Relaxed structures: Pm-3m NiAl(111) on R-3m Sr3P2O8(0001)

7 cells of NiAl(111) on 4 of Sr3P2O8(0001), with [3-1-2] along [1-210]; the film is strained by +0.3% and +0.3% in the plane and +0.1% along its normal. The learned potential PET-MAD placed the film on the substrate, for up to three pairs of terminations. DFT then relaxed up to 6 Å on each side of the interface, with the rest of the substrate held and the rest of the film rigid, and the same atoms of each slab alone.

The interface (49 Al, 49 Ni, 96 O, 24 P and 36 Sr atoms), relaxed in r2SCAN+rVV10:
254
Lattice="10.7265 0 0 -5.3633 9.2895 0 0 0 44.8" pbc="T T F"
Sr -2.68 4.644 6.909
Sr 2.683 4.644 6.909
Sr -5.362 9.288 6.909
Sr 0.001 9.288 6.909
O 2.671 0.104 7.271
O 8.034 0.104 7.271
O 1.434 2.281 7.28
O 3.938 2.265 7.283
O 6.798 2.281 7.28
O 9.301 2.265 7.283
O -0.011 4.748 7.271
O 5.352 4.748 7.271
O -1.247 6.926 7.28
O 1.256 6.91 7.283
O 4.116 6.926 7.28
O 6.619 6.91 7.283
P 2.681 1.547 7.815
P 8.044 1.547 7.815
P -0.001 6.192 7.815
P 5.363 6.192 7.815
Sr 0.002 3.102 9.221
Sr 5.365 3.102 9.221
O 2.68 4.639 9.216
O 8.043 4.639 9.216
Sr -2.68 7.747 9.221
Sr 2.684 7.747 9.221
O -0.002 9.284 9.216
O 5.362 9.284 9.216
O 2.679 1.536 9.357
O 8.042 1.536 9.357
O -0.003 6.18 9.357
O 5.36 6.18 9.357
P -2.682 4.644 10.749
P 2.681 4.644 10.749
P -5.364 9.289 10.749
P -0.001 9.289 10.749
O 0.002 1.458 11.256
O 5.365 1.458 11.256
O -1.422 3.913 11.26
O 1.417 3.918 11.26
O 3.942 3.913 11.26
O 6.78 3.918 11.26
O -2.68 6.102 11.256
O 2.683 6.102 11.256
O -4.103 8.558 11.26
O -1.265 8.563 11.26
O 1.26 8.558 11.26
O 4.099 8.563 11.26
Sr 2.682 1.548 11.783
Sr 8.045 1.548 11.783
Sr 0 6.193 11.783
Sr 5.363 6.193 11.783
Sr 0 3.096 13.335
Sr 5.363 3.096 13.335
Sr -2.682 7.741 13.335
Sr 2.682 7.741 13.335
O 1.258 0.726 13.875
O 4.105 0.726 13.875
O 6.621 0.726 13.875
O 9.469 0.726 13.875
O 2.682 3.192 13.875
O 8.045 3.192 13.875
O -1.424 5.371 13.875
O 1.424 5.371 13.875
O 3.939 5.371 13.875
O 6.787 5.371 13.875
O 0 7.837 13.875
O 5.363 7.837 13.875
P 0 0 14.401
P 5.363 0 14.401
P -2.682 4.645 14.401
P 2.682 4.645 14.401
Sr 2.682 1.548 15.849
Sr 8.045 1.548 15.849
O 0 3.096 15.769
O 5.363 3.096 15.769
Sr 0 6.193 15.849
Sr 5.363 6.193 15.849
O -2.682 7.741 15.769
O 2.682 7.741 15.769
O 0 0 15.93
O 5.363 0 15.93
O -2.682 4.645 15.93
O 2.682 4.645 15.93
P 0 3.096 17.298
P 5.363 3.096 17.298
P -2.682 7.741 17.298
P 2.682 7.741 17.298
O -1.258 2.37 17.824
O 1.258 2.37 17.824
O 4.105 2.37 17.824
O 6.621 2.37 17.824
O 0 4.549 17.824
O 5.363 4.549 17.824
O -3.939 7.015 17.824
O -1.424 7.015 17.824
O 1.424 7.015 17.824
O 3.939 7.015 17.824
O -2.682 9.194 17.824
O 2.682 9.194 17.824
Sr 0 0 18.363
Sr 5.363 0 18.363
Sr -2.682 4.645 18.363
Sr 2.682 4.645 18.363
Sr 2.682 1.548 19.916
Sr 8.045 1.548 19.916
Sr 0 6.193 19.916
Sr 5.363 6.193 19.916
O -0.039 1.622 20.355
O -1.302 3.814 20.439
O 4.106 3.873 20.355
O 6.637 3.864 20.448
O -2.649 6.248 20.445
O 2.722 6.289 20.446
O -1.383 8.437 20.363
O 1.399 8.438 20.444
O 5.371 1.692 20.518
O 1.211 3.809 20.522
O -3.904 8.426 20.511
O 3.92 8.508 20.463
P -0.059 3.05 20.959
P 5.35 3.171 20.96
P -2.614 7.709 20.961
P 2.676 7.743 20.991
O 2.665 1.527 22.248
Sr 0.044 0.083 22.45
O -0.208 2.893 22.47
O 5.279 3.37 22.471
Sr 2.741 4.603 22.452
O -2.42 7.666 22.475
O 2.656 7.734 22.506
Sr -0.073 9.263 22.452
Sr -2.664 4.639 22.571
O 7.376 1.274 22.864
O 0.561 5.752 22.861
O 5.429 6.911 22.855
P 2.683 1.547 23.802
P 8.03 1.498 24.234
P 0.051 6.197 24.239
P 5.331 6.235 24.228
O 1.551 0.64 24.313
O 4.044 1.026 24.289
O 2.462 2.99 24.282
O 9.364 0.774 24.366
O 4.043 5.435 24.384
O 0.007 7.713 24.379
O 8.138 3.003 24.478
O 6.587 5.393 24.452
O -1.304 5.535 24.488
Sr -0.019 3.143 24.89
Sr 5.426 3.096 24.884
Sr -2.712 7.687 24.897
Sr 2.689 7.742 24.942
O 7.091 0.901 25.378
O 1.047 5.677 25.373
O 5.299 7.347 25.373
Al 7.245 0.756 27.284
Al 1.106 5.88 27.281
Al 5.101 7.283 27.28
Al -2.667 4.641 27.497
Al 0.479 1.884 27.654
Al 4.112 3.294 27.656
Al -1.849 8.736 27.655
Ni 2.696 7.732 28.161
Ni 8.842 2.422 28.297
Ni 5.755 5.071 28.286
Ni -1.135 6.42 28.294
Ni 5.019 1.144 28.372
Ni 1.884 3.745 28.369
Ni -4.167 9.019 28.371
Al 9.573 0.179 28.877
Al 3.451 5.559 28.877
Al 0.444 8.173 28.881
Al 6.543 2.89 28.959
Al -0.386 4.195 28.952
Al -3.416 6.829 28.954
Al 2.703 1.541 29.102
Ni 7.298 0.653 29.8
Ni 1.174 5.962 29.798
Ni 4.999 7.291 29.799
Ni -2.658 4.633 29.918
Ni 0.383 1.971 29.985
Ni 4.241 3.33 29.988
Ni -1.875 8.601 29.986
Al 2.704 7.738 30.646
Al 5.017 1.106 30.742
Al 8.813 2.422 30.706
Al 1.929 3.767 30.739
Al 5.774 5.104 30.7
Al -1.111 6.396 30.704
Al -4.196 9.048 30.741
Ni 9.585 0.21 31.449
Ni 3.474 5.542 31.447
Ni 6.535 2.883 31.506
Ni -0.366 4.194 31.497
Ni -3.413 6.847 31.5
Ni 0.42 8.169 31.453
Ni 2.703 1.544 31.56
Al 7.302 0.657 32.329
Al 1.177 5.979 32.329
Al 4.993 7.302 32.327
Al 0.391 1.988 32.384
Al 4.236 3.336 32.385
Al -2.66 4.647 32.362
Al -1.883 8.62 32.383
Ni 5 1.117 33.162
Ni 8.831 2.444 33.162
Ni 1.935 3.771 33.162
Ni 5.766 5.098 33.162
Ni -1.13 6.425 33.162
Ni 2.701 7.752 33.162
Ni -4.194 9.079 33.162
Al 9.595 0.231 34.014
Al 2.699 1.558 34.014
Al 6.53 2.886 34.014
Al -0.366 4.213 34.014
Al 3.465 5.54 34.014
Al -3.43 6.867 34.014
Al 0.4 8.194 34.014
Ni 7.295 0.673 34.806
Ni 0.399 2 34.806
Ni 4.23 3.327 34.806
Ni -2.666 4.654 34.806
Ni 1.165 5.981 34.806
Ni 4.996 7.309 34.806
Ni -1.899 8.636 34.806
Al 4.997 1.117 35.594
Al 8.828 2.444 35.594
Al 1.933 3.771 35.594
Al 5.763 5.098 35.594
Al -1.132 6.425 35.594
Al 2.699 7.752 35.594
Al -4.197 9.079 35.594
Ni 9.597 0.233 36.506
Ni 2.701 1.56 36.506
Ni 6.532 2.887 36.506
Ni -0.364 4.214 36.506
Ni 3.467 5.541 36.506
Ni -3.429 6.868 36.506
Ni 0.402 8.195 36.506
Al 7.298 0.675 37.34
Al 0.402 2.002 37.34
Al 4.233 3.329 37.34
Al -2.662 4.656 37.34
Al 1.169 5.984 37.34
Al 5 7.311 37.34
Al -1.896 8.638 37.34
Ni 5.002 1.117 37.85
Ni 8.832 2.444 37.85
Ni 1.937 3.771 37.85
Ni 5.768 5.098 37.85
Ni -1.128 6.425 37.85
Ni 2.703 7.752 37.85
Ni -4.193 9.079 37.85

The strained slab of Pm-3m NiAl(111) alone (49 Al and 49 Ni atoms), relaxed in r2SCAN+rVV10:
98
Lattice="10.7265 0 0 -5.3633 9.2895 0 0 0 24" pbc="T T F"
Al 7.302 0.653 6.815
Al 0.407 1.979 6.815
Al 4.238 3.306 6.815
Al -2.658 4.633 6.815
Al 1.173 5.961 6.815
Al 5.004 7.288 6.815
Al -1.892 8.615 6.815
Ni 5.005 1.093 7.643
Ni 8.835 2.42 7.643
Ni 1.94 3.747 7.643
Ni 5.771 5.074 7.643
Ni -1.125 6.401 7.643
Ni 2.706 7.728 7.643
Ni -4.19 9.055 7.643
Al 9.604 0.208 8.291
Al 2.708 1.535 8.292
Al 6.539 2.862 8.292
Al -0.357 4.189 8.291
Al 3.474 5.516 8.292
Al -3.421 6.843 8.291
Al 0.409 8.17 8.291
Ni 7.306 0.646 9.229
Ni 0.41 1.973 9.229
Ni 4.241 3.3 9.229
Ni -2.655 4.628 9.229
Ni 1.176 5.954 9.229
Ni 5.007 7.281 9.229
Ni -1.889 8.608 9.229
Al 5.007 1.093 10.043
Al 8.838 2.42 10.043
Al 1.943 3.747 10.043
Al 5.774 5.074 10.043
Al -1.122 6.401 10.043
Al 2.709 7.728 10.043
Al -4.187 9.055 10.043
Ni 9.605 0.206 10.828
Ni 2.71 1.533 10.828
Ni 6.541 2.86 10.829
Ni -0.355 4.187 10.828
Ni 3.476 5.514 10.828
Ni -3.42 6.842 10.828
Ni 0.411 8.168 10.828
Al 7.305 0.651 11.685
Al 0.41 1.979 11.685
Al 4.241 3.306 11.685
Al -2.655 4.633 11.685
Al 1.176 5.96 11.685
Al 5.007 7.287 11.685
Al -1.889 8.614 11.685
Ni 5.007 1.1 12.493
Ni 8.838 2.427 12.493
Ni 1.942 3.754 12.493
Ni 5.773 5.081 12.493
Ni -1.123 6.409 12.493
Ni 2.708 7.736 12.493
Ni -4.188 9.063 12.493
Al 9.601 0.215 13.345
Al 2.706 1.542 13.345
Al 6.537 2.869 13.345
Al -0.359 4.196 13.345
Al 3.472 5.523 13.345
Al -3.424 6.85 13.345
Al 0.407 8.177 13.345
Ni 7.302 0.656 14.137
Ni 0.406 1.984 14.137
Ni 4.237 3.311 14.137
Ni -2.659 4.638 14.137
Ni 1.172 5.965 14.137
Ni 5.003 7.292 14.137
Ni -1.893 8.619 14.137
Al 5.004 1.1 14.925
Al 8.835 2.427 14.925
Al 1.939 3.754 14.925
Al 5.77 5.081 14.925
Al -1.125 6.408 14.925
Al 2.705 7.735 14.925
Al -4.19 9.062 14.925
Ni 9.603 0.216 15.837
Ni 2.708 1.543 15.837
Ni 6.539 2.87 15.837
Ni -0.357 4.197 15.837
Ni 3.474 5.524 15.837
Ni -3.422 6.851 15.837
Ni 0.409 8.178 15.837
Al 7.305 0.658 16.671
Al 0.409 1.986 16.671
Al 4.24 3.313 16.671
Al -2.655 4.64 16.671
Al 1.175 5.967 16.671
Al 5.006 7.294 16.671
Al -1.889 8.621 16.671
Ni 5.008 1.1 17.181
Ni 8.839 2.427 17.181
Ni 1.943 3.754 17.181
Ni 5.774 5.081 17.181
Ni -1.121 6.408 17.181
Ni 2.71 7.736 17.181
Ni -4.186 9.063 17.181

The interface (49 Al, 49 Ni, 96 O, 24 P and 36 Sr atoms), relaxed in r2SCAN+rVV10:
254
Lattice="10.7265 0 0 -5.3633 9.2895 0 0 0 44.8" pbc="T T F"
Sr -2.68 4.644 7.084
Sr 2.683 4.644 7.084
Sr -5.362 9.288 7.084
Sr 0.001 9.288 7.084
O 2.671 0.104 7.446
O 8.034 0.104 7.446
O -0.011 4.748 7.446
O 5.352 4.748 7.446
O 1.434 2.281 7.455
O 3.938 2.265 7.458
O 6.798 2.281 7.455
O 9.301 2.265 7.458
O -1.247 6.926 7.455
O 1.256 6.91 7.458
O 4.116 6.926 7.455
O 6.619 6.91 7.458
P 2.681 1.547 7.99
P 8.044 1.547 7.99
P -0.001 6.192 7.99
P 5.363 6.192 7.99
Sr 0.002 3.102 9.397
Sr 5.365 3.102 9.397
O 2.68 4.639 9.391
O 8.043 4.639 9.391
Sr -2.68 7.747 9.397
Sr 2.684 7.747 9.397
O -0.002 9.284 9.391
O 5.362 9.284 9.391
O 2.679 1.536 9.532
O 8.042 1.536 9.532
O -0.003 6.18 9.532
O 5.36 6.18 9.532
P -2.682 4.644 10.925
P 2.681 4.644 10.925
P -5.364 9.289 10.925
P -0.001 9.289 10.925
O 0.002 1.458 11.431
O 5.365 1.458 11.431
O -1.422 3.913 11.435
O 1.417 3.918 11.435
O 3.942 3.913 11.435
O 6.78 3.918 11.435
O -2.68 6.102 11.431
O 2.683 6.102 11.431
O -4.103 8.558 11.435
O -1.265 8.563 11.435
O 1.26 8.558 11.435
O 4.099 8.563 11.435
Sr 2.682 1.548 11.958
Sr 8.045 1.548 11.958
Sr 0 6.193 11.958
Sr 5.363 6.193 11.958
Sr 0 3.096 13.511
Sr 5.363 3.096 13.511
Sr -2.682 7.741 13.511
Sr 2.682 7.741 13.511
O 1.258 0.726 14.05
O 4.105 0.726 14.05
O 6.621 0.726 14.05
O 9.469 0.726 14.05
O 2.682 3.192 14.05
O 8.045 3.192 14.05
O -1.424 5.371 14.05
O 1.424 5.371 14.05
O 3.939 5.371 14.05
O 6.787 5.371 14.05
O 0 7.837 14.05
O 5.363 7.837 14.05
P 0 0 14.576
P 5.363 0 14.576
P -2.682 4.645 14.576
P 2.682 4.645 14.576
O 0 3.096 15.944
O 5.363 3.096 15.944
O -2.682 7.741 15.944
O 2.682 7.741 15.944
Sr 2.682 1.548 16.025
Sr 8.045 1.548 16.025
Sr 0 6.193 16.025
Sr 5.363 6.193 16.025
O 0 0 16.105
O 5.363 0 16.105
O -2.682 4.645 16.105
O 2.682 4.645 16.105
P 0 3.096 17.473
P 5.363 3.096 17.473
P -2.682 7.741 17.473
P 2.682 7.741 17.473
O -1.258 2.37 17.999
O 1.258 2.37 17.999
O 4.105 2.37 17.999
O 6.621 2.37 17.999
O 0 4.549 17.999
O 5.363 4.549 17.999
O -3.939 7.015 17.999
O -1.424 7.015 17.999
O 1.424 7.015 17.999
O 3.939 7.015 17.999
O -2.682 9.194 17.999
O 2.682 9.194 17.999
Sr 0 0 18.539
Sr 5.363 0 18.539
Sr -2.682 4.645 18.539
Sr 2.682 4.645 18.539
Sr 2.682 1.548 20.091
Sr 8.045 1.548 20.091
Sr 0 6.193 20.091
Sr 5.363 6.193 20.091
O 2.688 6.249 20.528
O 5.432 1.617 20.579
O -0.029 1.653 20.584
O -1.306 3.82 20.606
O 4.148 3.791 20.575
O 6.677 3.805 20.628
O -2.702 6.333 20.567
O 1.416 8.44 20.586
O -3.952 8.543 20.612
O 1.216 3.847 20.692
O -1.425 8.521 20.685
O 3.927 8.458 20.666
P -0.053 3.096 21.15
P 5.407 3.072 21.105
P 2.664 7.685 21.102
P -2.709 7.775 21.128
O 5.322 6.064 22.447
O 2.641 1.968 22.617
O 5.397 3.017 22.632
Sr 2.821 4.619 22.584
O -0.346 6.006 22.556
O 2.568 7.563 22.617
O -2.783 7.713 22.648
Sr 5.563 0.086 22.68
Sr -0.092 0.168 22.681
O -0.163 3.001 22.675
Sr -2.646 4.76 22.67
O 8.112 1.125 22.953
P 0 6.163 24.044
P 5.334 6.237 23.977
P 2.722 1.587 24.108
O 3.974 0.775 24.418
P 8.028 1.561 24.439
O 1.321 5.444 24.377
O 0.093 7.642 24.434
O 5.225 7.708 24.393
O 1.458 0.826 24.527
O 7.852 3.072 24.559
O 4.123 5.473 24.556
O 6.625 5.616 24.55
O -1.097 5.501 24.932
O 2.775 2.907 24.974
Sr 0.186 3.196 25.049
Sr 5.357 3.258 24.975
Sr 2.626 7.601 24.973
Sr -2.691 7.787 24.958
O 6.812 0.808 25.077
O 9.336 1.133 25.173
Ni 6.091 0.394 27.118
Ni 2.857 2.865 27.131
Ni 9.662 1.463 27.193
Ni -0.355 5.575 27.174
Ni 6.713 4.208 27.45
Ni 3.669 6.818 27.508
Ni -3.22 8.214 27.587
Al 1.289 1.124 27.837
Al 2.044 5.071 27.817
Al -1.742 3.732 27.907
Al 5.971 6.424 27.908
Al -0.874 7.834 27.888
Al 5.141 2.442 28.013
Al 2.879 9.05 28.01
Ni 0.541 3.318 28.614
Ni 3.603 0.677 28.727
Ni 4.384 4.67 28.716
Ni -2.486 6.004 28.744
Ni 1.355 7.284 28.674
Ni 7.464 2.015 28.769
Ni 5.194 8.613 28.762
Al 5.931 0.232 29.525
Al 2.839 2.893 29.515
Al -0.193 5.533 29.523
Al 9.769 1.558 29.554
Al 6.69 4.219 29.68
Al 3.631 6.867 29.72
Al -3.255 8.189 29.771
Ni 1.325 1.13 30.394
Ni 5.134 2.432 30.43
Ni -1.719 3.775 30.402
Ni 2.089 5.085 30.374
Ni 5.927 6.419 30.443
Ni -0.932 7.745 30.393
Ni 2.861 9.102 30.439
Al 3.634 0.67 31.221
Al 7.458 2.008 31.231
Al 0.568 3.329 31.184
Al 4.379 4.643 31.222
Al -2.477 5.974 31.232
Al 1.336 7.302 31.207
Al 5.165 8.651 31.243
Ni 5.934 0.225 32.011
Ni 9.768 1.576 32.026
Ni 2.854 2.881 32.01
Ni -0.184 5.535 32.011
Ni 6.689 4.226 32.074
Ni 3.641 6.875 32.094
Ni -3.259 8.19 32.123
Al 1.337 1.109 32.872
Al 5.168 2.436 32.872
Al -1.727 3.763 32.872
Al 2.104 5.09 32.872
Al 5.934 6.417 32.872
Al -0.961 7.744 32.872
Al 2.87 9.071 32.872
Ni 3.636 0.667 33.711
Ni 7.467 1.994 33.711
Ni 0.571 3.321 33.711
Ni 4.402 4.648 33.711
Ni -2.493 5.975 33.711
Ni 1.337 7.302 33.711
Ni 5.168 8.629 33.711
Al 5.934 0.225 34.522
Al 9.765 1.552 34.522
Al 2.87 2.88 34.522
Al 6.701 4.207 34.522
Al -0.195 5.534 34.522
Al 3.636 6.861 34.522
Al -3.26 8.188 34.522
Ni 1.337 1.108 35.314
Ni 5.168 2.435 35.314
Ni -1.728 3.762 35.314
Ni 2.103 5.089 35.314
Ni 5.934 6.416 35.314
Ni -0.962 7.743 35.314
Ni 2.869 9.07 35.314
Al 3.634 0.667 36.251
Al 7.465 1.994 36.251
Al 0.57 3.321 36.251
Al 4.401 4.648 36.251
Al -2.495 5.975 36.251
Al 1.336 7.302 36.251
Al 5.167 8.629 36.251
Ni 5.934 0.227 36.939
Ni 9.765 1.554 36.939
Ni 2.87 2.881 36.939
Ni 6.701 4.208 36.939
Ni -0.195 5.535 36.939
Ni 3.636 6.862 36.939
Ni -3.26 8.19 36.939
Al 1.335 1.11 37.743
Al 5.166 2.437 37.743
Al -1.73 3.764 37.743
Al 2.101 5.091 37.743
Al 5.932 6.418 37.743
Al -0.963 7.745 37.743
Al 2.867 9.072 37.743

The strained slab of Pm-3m NiAl(111) alone (49 Al and 49 Ni atoms), relaxed in r2SCAN+rVV10:
98
Lattice="10.7265 0 0 -5.3633 9.2895 0 0 0 24" pbc="T T F"
Ni 5.928 0.252 6.82
Ni 9.759 1.579 6.82
Ni 2.863 2.906 6.82
Ni 6.694 4.233 6.82
Ni -0.201 5.561 6.82
Ni 3.629 6.887 6.82
Ni -3.266 8.214 6.82
Al 1.332 1.137 7.324
Al 5.163 2.464 7.324
Al -1.732 3.791 7.324
Al 2.099 5.118 7.324
Al 5.929 6.445 7.324
Al -0.966 7.772 7.324
Al 2.865 9.099 7.324
Ni 3.631 0.696 8.144
Ni 7.462 2.023 8.144
Ni 0.566 3.35 8.144
Ni 4.397 4.677 8.144
Ni -2.498 6.004 8.144
Ni 1.333 7.331 8.144
Ni 5.163 8.658 8.144
Al 5.93 0.251 9.074
Al 9.761 1.578 9.074
Al 2.866 2.905 9.074
Al 6.697 4.232 9.074
Al -0.199 5.559 9.074
Al 3.632 6.886 9.074
Al -3.264 8.213 9.074
Ni 1.333 1.135 9.845
Ni 5.164 2.462 9.845
Ni -1.732 3.789 9.845
Ni 2.099 5.116 9.845
Ni 5.93 6.443 9.845
Ni -0.965 7.77 9.845
Ni 2.865 9.097 9.845
Al 3.632 0.692 10.659
Al 7.463 2.019 10.659
Al 0.567 3.346 10.659
Al 4.398 4.673 10.659
Al -2.497 6 10.659
Al 1.334 7.327 10.659
Al 5.164 8.654 10.659
Ni 5.933 0.254 11.493
Ni 9.763 1.581 11.493
Ni 2.868 2.908 11.493
Ni 6.699 4.235 11.493
Ni -0.197 5.562 11.493
Ni 3.634 6.889 11.493
Ni -3.262 8.216 11.493
Al 1.336 1.131 12.31
Al 5.167 2.458 12.31
Al -1.729 3.785 12.31
Al 2.102 5.112 12.31
Al 5.933 6.439 12.31
Al -0.963 7.766 12.31
Al 2.868 9.093 12.31
Ni 3.634 0.689 13.148
Ni 7.465 2.016 13.148
Ni 0.57 3.343 13.148
Ni 4.401 4.67 13.148
Ni -2.495 5.997 13.148
Ni 1.336 7.324 13.148
Ni 5.167 8.651 13.148
Al 5.933 0.247 13.959
Al 9.764 1.575 13.959
Al 2.868 2.902 13.959
Al 6.699 4.229 13.959
Al -0.197 5.556 13.959
Al 3.634 6.883 13.959
Al -3.261 8.21 13.959
Ni 1.335 1.13 14.751
Ni 5.166 2.457 14.751
Ni -1.73 3.784 14.751
Ni 2.101 5.111 14.751
Ni 5.932 6.438 14.751
Ni -0.963 7.765 14.751
Ni 2.868 9.092 14.751
Al 3.633 0.689 15.689
Al 7.464 2.016 15.689
Al 0.568 3.343 15.689
Al 4.399 4.67 15.689
Al -2.497 5.997 15.689
Al 1.334 7.324 15.689
Al 5.165 8.651 15.689
Ni 5.933 0.249 16.377
Ni 9.764 1.576 16.377
Ni 2.868 2.903 16.377
Ni 6.699 4.23 16.377
Ni -0.197 5.558 16.377
Ni 3.634 6.885 16.377
Ni -3.261 8.212 16.377
Al 1.334 1.132 17.18
Al 5.164 2.459 17.18
Al -1.731 3.786 17.18
Al 2.1 5.113 17.18
Al 5.931 6.44 17.18
Al -0.965 7.767 17.18
Al 2.866 9.094 17.18
